Relaxed structures: NbVF6

In NbVF6, every F atom was replaced by Cl or Br. Each began in the structure of NbVF6, and the atoms and the lattice relaxed within its symmetry.

NbVF6 (I4/mmm), spin-polarized, relaxed in HISS:
{"group": "I4/mmm", "cell": {"a": 5.733, "c": 8.06}, "sites": [["F", "4e", 0, 0, 0.2393], ["F", "8h", 0.2459, 0.2459, 0], ["Nb", "2a", 0, 0, 0], ["V", "2b", 0, 0, 0.5]]}

NbVCl6 (I4/mmm), spin-polarized, not the ground state, unstable to distortion according to a learned potential, relaxed in r2SCAN:
{"group": "I4/mmm", "cell": {"a": 6.9, "c": 9.685}, "sites": [["Cl", "4e", 0, 0, 0.2464], ["Cl", "8h", 0.2493, 0.2493, 0], ["Nb", "2a", 0, 0, 0], ["V", "2b", 0, 0, 0.5]]}

NbVCl6 (I4/mmm), spin-polarized, not the ground state, unstable to distortion according to a learned potential, relaxed in HSE06:
{"group": "I4/mmm", "cell": {"a": 6.924, "c": 9.776}, "sites": [["Cl", "4e", 0, 0, 0.2427], ["Cl", "8h", 0.2472, 0.2472, 0], ["Nb", "2a", 0, 0, 0], ["V", "2b", 0, 0, 0.5]]}

NbVBr6 (I4/mmm), spin-polarized, unstable to distortion according to a learned potential, relaxed in r2SCAN:
{"group": "I4/mmm", "cell": {"a": 7.353, "c": 10.33}, "sites": [["Br", "4e", 0, 0, 0.246], ["Br", "8h", 0.2488, 0.2488, 0], ["Nb", "2a", 0, 0, 0], ["V", "2b", 0, 0, 0.5]]}

NbVBr6 (I4/mmm), spin-polarized, unstable to distortion according to a learned potential, relaxed in HSE06:
{"group": "I4/mmm", "cell": {"a": 7.369, "c": 10.405}, "sites": [["Br", "4e", 0, 0, 0.2427], ["Br", "8h", 0.2472, 0.2472, 0], ["Nb", "2a", 0, 0, 0], ["V", "2b", 0, 0, 0.5]]}

NbVBr6 (I4/mmm), spin-polarized, unstable to distortion according to a learned potential, relaxed in HISS:
{"group": "I4/mmm", "cell": {"a": 7.372, "c": 10.422}, "sites": [["Br", "4e", 0, 0, 0.2414], ["Br", "8h", 0.2465, 0.2465, 0], ["Nb", "2a", 0, 0, 0], ["V", "2b", 0, 0, 0.5]]}
